Relaxed surfaces of GaMnCo (P3m1)

Miller indices refer to the conventional cell with roughly a = 4.1 Å, c = 5.0 Å. A slab's termination, or an adsorbate's site, needn't be the most stable one. Unless it was free, the lattice is the bulk crystal's, which may come from another functional.

A (11-20) slab (10 Co, 10 Ga and 10 Mn atoms, net moment 7 μB), relaxed in RPBE:
30
Lattice="5.1071 0 0 0 7.1421 0 0 0 22.527" pbc="T T F"
Ga 0.05 0.12 6.804
Ga 3.376 4.667 7.024
Mn 1.84 2.337 7.067
Mn 0.824 4.762 7.064
Co 2.594 7.046 7.191
Co 4.359 2.382 7.34
Mn 0.8 1.192 9.116
Ga 3.315 1.164 9.211
Co 2.538 3.559 9.209
Mn 1.701 5.942 9.168
Co 4.254 5.988 9.187
Ga 0.005 3.639 9.257
Co 2.503 0.005 11.263
Ga 5.085 0.023 11.263
Mn 1.635 2.384 11.263
Co 4.191 2.38 11.263
Mn 0.872 4.812 11.263
Ga 3.36 4.789 11.263
Ga 3.315 1.164 13.316
Ga 0.005 3.639 13.27
Co 2.538 3.559 13.318
Co 4.254 5.988 13.34
Mn 0.8 1.192 13.411
Mn 1.701 5.942 13.359
Co 4.359 2.382 15.187
Co 2.594 7.046 15.336
Mn 1.84 2.337 15.46
Ga 3.376 4.667 15.503
Mn 0.824 4.762 15.463
Ga 0.05 0.12 15.723

A (11-20) slab with H added as an adsorbate (20 Co, 20 Ga, 1 H and 20 Mn atoms, net moment 14.2 μB), relaxed in RPBE with the first 36 atoms held:
61
Lattice="5.1071 7.1421 0 -5.1071 7.1421 0 0 0 22.527" pbc="T T F"
Ga 0.05 0.12 5.554
Ga 0.05 7.262 5.554
Ga -1.731 4.667 5.774
Mn 0.824 4.762 5.814
Mn -3.267 9.479 5.817
Mn 1.84 9.479 5.817
Ga -1.731 11.809 5.774
Mn 0.824 11.904 5.814
Co -2.514 7.046 5.941
Co 2.594 7.046 5.941
Co -0.748 2.382 6.09
Co -0.748 9.524 6.09
Mn 0.8 1.192 7.866
Mn -3.406 5.942 7.918
Mn 1.701 5.942 7.918
Co -0.853 5.988 7.937
Co 4.254 5.988 7.937
Mn 0.8 8.334 7.866
Ga 0.005 3.639 8.007
Co 2.538 3.559 7.959
Ga -1.792 8.306 7.961
Ga 3.315 8.306 7.961
Co 2.538 10.701 7.959
Ga 0.005 10.781 8.007
Co -0.916 2.38 10.013
Mn 1.635 2.384 10.013
Ga -1.747 4.789 10.013
Mn 0.872 4.812 10.013
Ga 3.36 4.789 10.013
Co -2.604 7.147 10.013
Co 2.503 7.147 10.013
Ga -0.022 7.165 10.013
Ga 5.085 7.165 10.013
Co -0.916 9.522 10.013
Mn 1.635 9.526 10.013
Mn 0.872 11.954 10.013
Ga -0.005 3.634 12.002
Ga 0 10.781 12.023
Co 2.526 3.56 12.057
Mn -3.42 5.948 12.092
Mn 1.694 5.946 12.109
Co -0.854 5.988 12.088
Co 4.243 5.992 12.091
Ga -1.794 8.311 12.065
Ga 3.318 8.317 12.101
Co 2.531 10.702 12.067
Mn 0.802 1.193 12.155
Mn 0.799 8.333 12.165
Co -0.802 9.551 13.938
Co -0.781 2.521 13.994
Co -2.604 7.11 14.077
Co 2.53 7.064 14.113
Ga 3.304 4.683 14.235
Ga -1.828 4.768 14.199
Mn 0.748 4.8 14.193
Mn -3.299 9.511 14.224
Mn 1.779 9.522 14.215
Mn 0.739 11.971 14.21
Ga -0.028 0.192 14.464
Ga -0.031 7.292 14.479
H 0.294 3.132 15.077

A (11-20) slab with CH3 added as an adsorbate (1 C, 20 Co, 20 Ga, 3 H and 20 Mn atoms, net moment 14.3 μB), relaxed in RPBE with the first 36 atoms held:
64
Lattice="5.1071 7.1421 0 -5.1071 7.1421 0 0 0 22.527" pbc="T T F"
Ga 0.05 0.12 5.554
Ga 0.05 7.262 5.554
Ga -1.731 4.667 5.774
Mn 0.824 4.762 5.814
Mn -3.267 9.479 5.817
Mn 1.84 9.479 5.817
Ga -1.731 11.809 5.774
Mn 0.824 11.904 5.814
Co -2.514 7.046 5.941
Co 2.594 7.046 5.941
Co -0.748 2.382 6.09
Co -0.748 9.524 6.09
Mn 0.8 1.192 7.866
Mn -3.406 5.942 7.918
Mn 1.701 5.942 7.918
Co -0.853 5.988 7.937
Co 4.254 5.988 7.937
Mn 0.8 8.334 7.866
Ga 0.005 3.639 8.007
Co 2.538 3.559 7.959
Ga -1.792 8.306 7.961
Ga 3.315 8.306 7.961
Co 2.538 10.701 7.959
Ga 0.005 10.781 8.007
Co -0.916 2.38 10.013
Mn 1.635 2.384 10.013
Ga -1.747 4.789 10.013
Mn 0.872 4.812 10.013
Ga 3.36 4.789 10.013
Co -2.604 7.147 10.013
Co 2.503 7.147 10.013
Ga -0.022 7.165 10.013
Ga 5.085 7.165 10.013
Co -0.916 9.522 10.013
Mn 1.635 9.526 10.013
Mn 0.872 11.954 10.013
Ga -0.019 3.636 11.995
Co 2.52 3.552 12.05
Co 2.523 10.715 12.048
Mn 0.828 1.209 12.13
Mn 1.71 5.945 12.116
Co -0.849 5.997 12.095
Co 4.274 5.979 12.072
Ga -1.765 8.316 12.058
Mn 0.836 8.344 12.106
Ga 3.334 8.311 12.052
Ga -0.01 10.752 12.093
Mn -3.393 5.962 12.17
Co -0.754 2.391 13.922
Co 2.686 7.052 14.084
Co -0.81 9.394 14.083
Mn 0.829 4.633 14.202
Ga -1.744 4.689 14.223
Co -2.376 7.148 14.174
Mn -3.307 9.476 14.183
Mn 1.812 9.479 14.154
Ga -1.721 11.795 14.17
Ga 0.197 7.133 14.29
Mn 0.822 11.913 14.284
Ga -5.003 7.273 14.41
C -2.062 8.685 15.776
H -2.134 7.638 16.171
H -1.101 9.08 16.176
H -2.866 9.256 16.3

A (11-20) slab with CH3 added as an adsorbate (1 C, 20 Co, 20 Ga, 3 H and 20 Mn atoms, net moment 15.1 μB), relaxed in RPBE with the first 36 atoms held:
64
Lattice="5.1071 7.1421 0 -5.1071 7.1421 0 0 0 22.527" pbc="T T F"
Ga 0.05 0.12 5.554
Ga 0.05 7.262 5.554
Ga -1.731 4.667 5.774
Mn 0.824 4.762 5.814
Mn -3.267 9.479 5.817
Mn 1.84 9.479 5.817
Ga -1.731 11.809 5.774
Mn 0.824 11.904 5.814
Co -2.514 7.046 5.941
Co 2.594 7.046 5.941
Co -0.748 2.382 6.09
Co -0.748 9.524 6.09
Mn 0.8 1.192 7.866
Mn -3.406 5.942 7.918
Mn 1.701 5.942 7.918
Co -0.853 5.988 7.937
Co 4.254 5.988 7.937
Mn 0.8 8.334 7.866
Ga 0.005 3.639 8.007
Co 2.538 3.559 7.959
Ga -1.792 8.306 7.961
Ga 3.315 8.306 7.961
Co 2.538 10.701 7.959
Ga 0.005 10.781 8.007
Co -0.916 2.38 10.013
Mn 1.635 2.384 10.013
Ga -1.747 4.789 10.013
Mn 0.872 4.812 10.013
Ga 3.36 4.789 10.013
Co -2.604 7.147 10.013
Co 2.503 7.147 10.013
Ga -0.022 7.165 10.013
Ga 5.085 7.165 10.013
Co -0.916 9.522 10.013
Mn 1.635 9.526 10.013
Mn 0.872 11.954 10.013
Ga -0.018 3.632 12.021
Co 2.511 3.564 12.049
Ga -0.014 10.781 12.02
Mn 0.815 1.211 12.132
Mn -3.435 5.958 12.105
Co -0.862 5.99 12.077
Mn 1.676 5.954 12.117
Co 4.234 5.999 12.072
Ga -1.792 8.318 12.066
Ga 3.332 8.333 12.109
Co 2.52 10.704 12.06
Mn 0.807 8.342 12.158
Co -0.796 9.541 13.944
Co -0.767 2.514 14.061
Ga -1.84 4.781 14.141
Co -2.58 7.123 14.08
Co 2.555 7.074 14.11
Ga 3.31 4.69 14.187
Mn 0.754 4.764 14.218
Mn -3.319 9.509 14.189
Mn 1.781 9.511 14.206
Mn 0.739 11.904 14.227
Ga -0.007 0.114 14.357
Ga -0.002 7.268 14.456
C 0.416 3.143 15.787
H -0.551 2.679 16.111
H 1.207 2.555 16.306
H 0.417 4.142 16.284

A (11-20) slab (20 Co, 20 Ga and 20 Mn atoms, net moment 13.8 μB), relaxed in RPBE with the first 36 atoms held:
60
Lattice="5.1071 7.1421 0 -5.1071 7.1421 0 0 0 22.527" pbc="T T F"
Ga 0.05 0.12 5.554
Ga 0.05 7.262 5.554
Ga -1.731 4.667 5.774
Mn 0.824 4.762 5.814
Mn -3.267 9.479 5.817
Mn 1.84 9.479 5.817
Ga -1.731 11.809 5.774
Mn 0.824 11.904 5.814
Co -2.514 7.046 5.941
Co 2.594 7.046 5.941
Co -0.748 2.382 6.09
Co -0.748 9.524 6.09
Mn 0.8 1.192 7.866
Mn -3.406 5.942 7.918
Mn 1.701 5.942 7.918
Co -0.853 5.988 7.937
Co 4.254 5.988 7.937
Mn 0.8 8.334 7.866
Ga 0.005 3.639 8.007
Co 2.538 3.559 7.959
Ga -1.792 8.306 7.961
Ga 3.315 8.306 7.961
Co 2.538 10.701 7.959
Ga 0.005 10.781 8.007
Co -0.916 2.38 10.013
Mn 1.635 2.384 10.013
Ga -1.747 4.789 10.013
Mn 0.872 4.812 10.013
Ga 3.36 4.789 10.013
Co -2.604 7.147 10.013
Co 2.503 7.147 10.013
Ga -0.022 7.165 10.013
Ga 5.085 7.165 10.013
Co -0.916 9.522 10.013
Mn 1.635 9.526 10.013
Mn 0.872 11.954 10.013
Ga 0.005 3.639 12.022
Ga 0.006 10.781 12.022
Co 2.539 3.559 12.067
Mn -3.405 5.943 12.105
Mn 1.702 5.942 12.105
Co -0.853 5.988 12.088
Co 4.254 5.988 12.088
Ga -1.792 8.306 12.067
Ga 3.315 8.306 12.068
Co 2.539 10.701 12.067
Mn 0.801 1.193 12.162
Mn 0.8 8.334 12.162
Co -0.746 2.385 13.938
Co -0.747 9.524 13.937
Co -2.52 7.046 14.085
Co 2.588 7.045 14.087
Mn 0.827 4.765 14.214
Mn -3.264 9.48 14.209
Mn 1.842 9.48 14.209
Mn 0.827 11.91 14.214
Ga -1.728 4.67 14.254
Ga -1.727 11.811 14.253
Ga 0.043 0.123 14.475
Ga 0.043 7.262 14.474
